Relaxed structures: R-3c FeBO3(0001) on Fm-3m Na2Te(111)

4 cells of FeBO3(0001) on 3 of Na2Te(111), with [11-20] along [1-21]; the film is strained by −4.1% and −4.1% in the plane and +3.1% along its normal. The learned potential PET-MAD placed the film on the substrate, for up to three pairs of terminations. DFT then relaxed up to 6 Å on each side of the interface, with the rest of the substrate held and the rest of the film rigid, and the same atoms of each slab alone.

The interface (32 B, 32 Fe, 30 Na, 96 O and 15 Te atoms), relaxed in r2SCAN+rVV10:
205
Lattice="0 8.8469 0 -7.6616 -4.4234 0 0 0 53.76" pbc="T T F"
Na -5.106 -2.946 6.667
Na -7.659 1.477 6.667
Na -2.552 1.477 6.667
Te -7.657 -1.472 7.536
Te -2.55 -1.472 7.536
Te -5.104 2.951 7.536
Na -7.655 -4.418 8.636
Na -5.101 0.006 8.636
Na -2.547 4.429 8.636
Na -5.112 2.946 10.699
Na -0.004 2.945 10.699
Na -2.558 7.369 10.699
Te -5.108 0 11.747
Te 0 0 11.747
Te -2.554 4.423 11.747
Na -5.108 -2.949 12.79
Na -2.554 1.475 12.79
Na 0 5.898 12.79
Na -5.108 0 14.875
Na 0 0 14.875
Na -2.554 4.423 14.875
Te -5.108 -2.949 15.918
Te -2.554 1.475 15.918
Te 0 5.898 15.918
Na -2.554 -1.475 16.96
Na -5.108 2.949 16.96
Na 0 2.949 16.96
Na -5.108 -2.949 19.046
Na -2.554 1.475 19.046
Na 0 5.898 19.046
Te -2.554 -1.474 20.088
Te -5.108 2.949 20.088
Te 0 2.949 20.088
Na -7.652 4.423 21.138
Na -2.554 4.412 21.103
Na -5.114 -0.011 21.23
Na -2.56 -1.447 23.263
Na -5.109 2.856 23.283
Na -0.016 2.939 23.282
Te -7.633 4.388 24.212
Te -2.647 4.427 24.202
Te -5.104 -0.015 24.449
Na -5.224 -2.908 25.596
Na -0.104 5.861 25.573
Na -2.438 1.155 25.799
O -0.721 4.506 27.332
O -2.337 2.787 27.428
B -0.994 3.181 27.39
O -7.607 -2.12 27.453
O -2.686 6.98 27.496
O -0.248 7.011 27.608
B -1.463 7.643 27.567
O -1.509 0.151 27.714
Fe -3.601 3.156 28.699
Fe -0.141 0.984 28.754
O -5.337 3.816 28.847
Fe -0.119 5.501 28.765
Fe -3.712 -1.238 28.882
B -6.349 3.2 29.521
O -5.249 -0.509 29.715
O -3.731 1.632 29.845
O -6.329 1.857 29.81
B -6.404 -1.225 29.86
O -6.38 -2.583 29.951
O -7.569 -0.53 29.985
B -2.548 0.982 30.041
O -7.423 3.911 29.996
O -2.572 4.055 30.032
O -3.801 6.026 30.012
O -1.386 1.68 30.08
B -2.596 5.417 30.061
O -1.431 6.114 30.071
O -2.555 -0.366 30.177
Fe -5.152 1.02 31.154
Fe -1.228 3.242 31.281
Fe -5.169 5.533 31.31
Fe -1.161 7.673 31.279
O -5.025 2.619 32.332
B -3.832 3.264 32.436
B -7.65 -3.384 32.533
O -7.641 -2.028 32.522
O -4.989 -1.806 32.484
B -3.795 -1.133 32.492
O -3.828 0.224 32.476
O -6.464 0.343 32.461
O -1.154 0.355 32.528
B -7.638 1.021 32.507
O -7.63 2.379 32.526
O -2.66 2.572 32.483
O -3.823 4.626 32.474
O -6.471 4.79 32.529
O -1.156 4.774 32.518
O -2.632 7.015 32.515
Fe -6.369 -1.165 33.756
Fe -2.539 1.047 33.756
Fe -6.369 3.258 33.756
Fe -2.539 5.47 33.756
O -6.279 -2.701 34.987
O -2.448 -0.49 34.987
O -5.086 -0.32 34.988
B -5.093 1.046 34.991
O -6.279 1.722 34.987
O -3.914 1.734 34.989
O -1.255 1.892 34.988
B -1.262 3.257 34.991
O -2.448 3.934 34.987
O -0.083 3.946 34.989
O -5.086 4.104 34.988
B -5.093 5.469 34.991
O -3.914 6.158 34.989
O -1.255 6.316 34.988
B -1.262 7.681 34.991
O -0.083 8.37 34.989
Fe -7.646 -3.377 36.226
Fe -3.815 -1.165 36.226
Fe -7.646 1.046 36.226
Fe -3.815 3.258 36.226
O -7.549 -1.854 37.464
O -5.184 -1.844 37.461
B -6.37 -1.166 37.461
O -6.376 0.2 37.464
O -3.718 0.358 37.464
O -1.354 0.368 37.461
B -2.539 1.046 37.461
O -2.545 2.411 37.464
O -7.549 2.569 37.464
O -5.184 2.58 37.461
B -6.37 3.257 37.461
O -6.376 4.623 37.464
O -3.718 4.781 37.464
O -1.354 4.792 37.461
B -2.539 5.469 37.461
O -2.545 6.835 37.464
Fe -5.093 1.047 38.697
Fe -1.262 3.258 38.697
Fe -5.093 5.47 38.697
Fe -1.262 7.682 38.697
B -7.647 -3.378 39.932
O -6.468 -2.689 39.93
B -3.816 -1.166 39.932
O -5.002 -0.49 39.928
O -2.637 -0.477 39.93
O -7.64 -0.319 39.929
B -7.647 1.046 39.932
O -6.468 1.734 39.93
O -1.171 1.722 39.928
O -3.809 1.892 39.929
B -3.816 3.257 39.932
O -5.002 3.934 39.928
O -2.637 3.946 39.93
O -7.64 4.104 39.929
O -1.171 6.145 39.928
O -3.809 6.316 39.929
Fe -6.369 -1.165 41.167
Fe -2.538 1.046 41.167
Fe -6.369 3.258 41.167
Fe -2.538 5.47 41.167
O -1.276 0.181 42.345
O -6.261 0.375 42.343
O -0.098 2.563 42.32
B -1.266 3.249 42.346
O -1.276 4.605 42.345
O -6.261 4.799 42.343
O -0.098 6.986 42.32
B -1.266 7.673 42.346
O -5.061 -2.008 42.395
B -5.083 1.052 42.386
O -5.061 2.416 42.395
O -2.443 2.568 42.398
B -5.083 5.476 42.386
O -2.443 6.992 42.398
O -3.891 0.391 42.459
O -3.891 4.815 42.459
Fe -0.048 1.043 43.532
Fe -0.048 5.466 43.532
Fe -3.745 -1.164 43.624
Fe -3.745 3.26 43.624
O -6.361 -2.555 44.636
O -6.361 1.868 44.636
B -6.354 -1.203 44.687
O -7.505 -0.503 44.659
B -6.354 3.22 44.687
O -7.505 3.92 44.659
O -5.148 -0.581 44.797
O -1.409 1.728 44.754
O -5.148 3.843 44.797
O -1.409 6.151 44.754
O -2.542 -0.365 44.922
O -2.542 4.059 44.922
B -2.523 1 45.037
B -2.523 5.424 45.037
O -3.681 1.711 45.278
O -3.681 6.134 45.278
Fe -5.256 0.968 45.872
Fe -5.256 5.391 45.872
Fe -1.074 3.283 46.02
Fe -1.074 7.707 46.02
O -7.617 -2.057 47.108
O -1.105 0.332 47.114
O -7.617 2.366 47.108
O -1.105 4.756 47.114
B -7.588 -3.4 47.183
O -6.3 0.439 47.198
B -7.588 1.023 47.183
O -6.3 4.862 47.198

The strained slab of R-3c FeBO3(0001) alone (32 B, 32 Fe and 96 O atoms), relaxed in r2SCAN+rVV10:
160
Lattice="0 8.8469 0 -7.6616 -4.4234 0 0 0 33.6" pbc="T T F"
O -2.476 2.65 6.89
B -1.201 3.199 6.91
O -1.135 4.553 6.95
O -0.03 2.502 7.041
O -2.574 7.078 6.957
B -1.306 7.659 6.969
O -1.26 0.163 7.051
O -0.128 6.974 7.069
Fe -0.135 5.475 8.146
Fe -0.102 1.038 8.155
Fe -3.646 3.157 8.154
Fe -3.667 -1.257 8.284
O -5.321 3.884 8.508
O -5.242 -0.497 8.994
B -6.383 3.215 9.028
B -6.393 -1.202 9.226
O -3.736 1.65 9.333
O -6.36 1.864 9.27
O -6.364 -2.559 9.355
O -7.53 -0.494 9.444
O -7.47 3.935 9.448
O -3.772 6.048 9.4
O -2.546 -0.353 9.528
B -2.545 1.006 9.463
O -1.381 1.687 9.51
O -2.579 4.053 9.478
B -2.571 5.409 9.475
O -1.414 6.106 9.506
Fe -5.175 1.03 10.543
Fe -1.216 3.255 10.674
Fe -5.174 5.507 10.654
Fe -1.167 7.678 10.67
O -5.023 2.623 11.733
O -4.999 -1.802 11.817
O -3.83 0.226 11.842
B -3.83 3.275 11.826
O -3.831 4.638 11.845
B -7.648 -3.375 11.918
O -7.64 -2.023 11.92
B -3.804 -1.13 11.854
O -6.459 0.365 11.867
O -1.149 0.359 11.921
B -7.638 1.036 11.907
O -7.632 2.391 11.925
O -2.657 2.594 11.89
O -6.466 4.802 11.903
O -1.15 4.782 11.92
O -2.641 7.022 11.893
Fe -6.365 -1.149 13.119
Fe -2.535 1.063 13.119
Fe -6.365 3.275 13.119
Fe -2.535 5.486 13.119
O -6.275 -2.685 14.35
O -2.444 -0.474 14.35
O -6.275 1.738 14.35
O -2.444 3.95 14.35
O -5.082 -0.303 14.351
B -5.089 1.062 14.354
O -3.91 1.75 14.351
O -1.251 1.908 14.351
B -1.258 3.274 14.354
O -0.079 3.962 14.351
O -5.082 4.12 14.351
B -5.089 5.485 14.354
O -3.91 6.174 14.351
O -1.251 6.332 14.351
B -1.258 7.697 14.354
O -0.079 8.386 14.351
Fe -7.642 -3.361 15.589
Fe -3.811 -1.149 15.589
Fe -7.642 1.062 15.589
Fe -3.811 3.274 15.589
O -7.545 -1.838 16.827
O -5.18 -1.827 16.823
B -6.366 -1.15 16.824
O -6.372 0.216 16.827
O -3.714 0.374 16.827
O -1.35 0.384 16.823
B -2.535 1.062 16.824
O -2.541 2.428 16.827
O -7.545 2.586 16.827
O -5.18 2.596 16.823
B -6.366 3.274 16.824
O -6.372 4.639 16.827
O -3.714 4.797 16.827
O -1.35 4.808 16.823
B -2.535 5.485 16.824
O -2.541 6.851 16.827
Fe -5.088 1.063 18.06
Fe -1.258 3.275 18.06
Fe -5.088 5.486 18.06
Fe -1.258 7.698 18.06
B -7.643 -3.361 19.295
O -6.463 -2.673 19.293
B -3.812 -1.15 19.295
O -4.998 -0.474 19.291
O -2.633 -0.461 19.293
O -7.636 -0.303 19.292
B -7.643 1.062 19.295
O -1.167 1.738 19.291
O -6.463 1.75 19.293
O -3.805 1.908 19.292
B -3.812 3.274 19.295
O -4.998 3.95 19.291
O -2.633 3.962 19.293
O -7.636 4.12 19.292
O -1.167 6.162 19.291
O -3.805 6.332 19.292
Fe -6.365 -1.149 20.53
Fe -2.534 1.062 20.53
Fe -6.365 3.274 20.53
Fe -2.534 5.486 20.53
O -1.272 0.197 21.708
O -6.258 0.392 21.706
B -5.079 1.068 21.749
O -0.094 2.579 21.683
B -1.262 3.265 21.709
O -1.272 4.621 21.708
O -6.258 4.815 21.706
B -5.079 5.492 21.749
O -0.094 7.002 21.683
B -1.262 7.689 21.709
O -5.057 -1.992 21.758
O -3.887 0.407 21.822
O -5.057 2.432 21.758
O -2.439 2.584 21.761
O -3.887 4.831 21.822
O -2.439 7.008 21.761
Fe -0.044 1.059 22.895
Fe -0.044 5.482 22.895
Fe -3.741 -1.148 22.987
Fe -3.741 3.276 22.987
O -6.357 -2.539 23.999
O -7.501 -0.487 24.022
O -6.357 1.884 23.999
O -7.501 3.936 24.022
B -6.35 -1.187 24.05
O -1.405 1.744 24.117
B -6.35 3.237 24.05
O -1.405 6.167 24.117
O -5.144 -0.564 24.16
O -5.144 3.859 24.16
O -2.538 -0.349 24.285
O -2.538 4.075 24.285
B -2.519 1.017 24.4
B -2.519 5.44 24.4
O -3.677 1.727 24.641
O -3.677 6.15 24.641
Fe -5.252 0.984 25.235
Fe -5.252 5.407 25.235
Fe -1.07 3.299 25.383
Fe -1.07 7.723 25.383
B -7.584 -3.384 26.546
O -7.613 -2.041 26.471
O -1.101 0.349 26.477
B -7.584 1.04 26.546
O -7.613 2.382 26.471
O -1.101 4.772 26.477
O -6.296 0.455 26.561
O -6.296 4.878 26.561
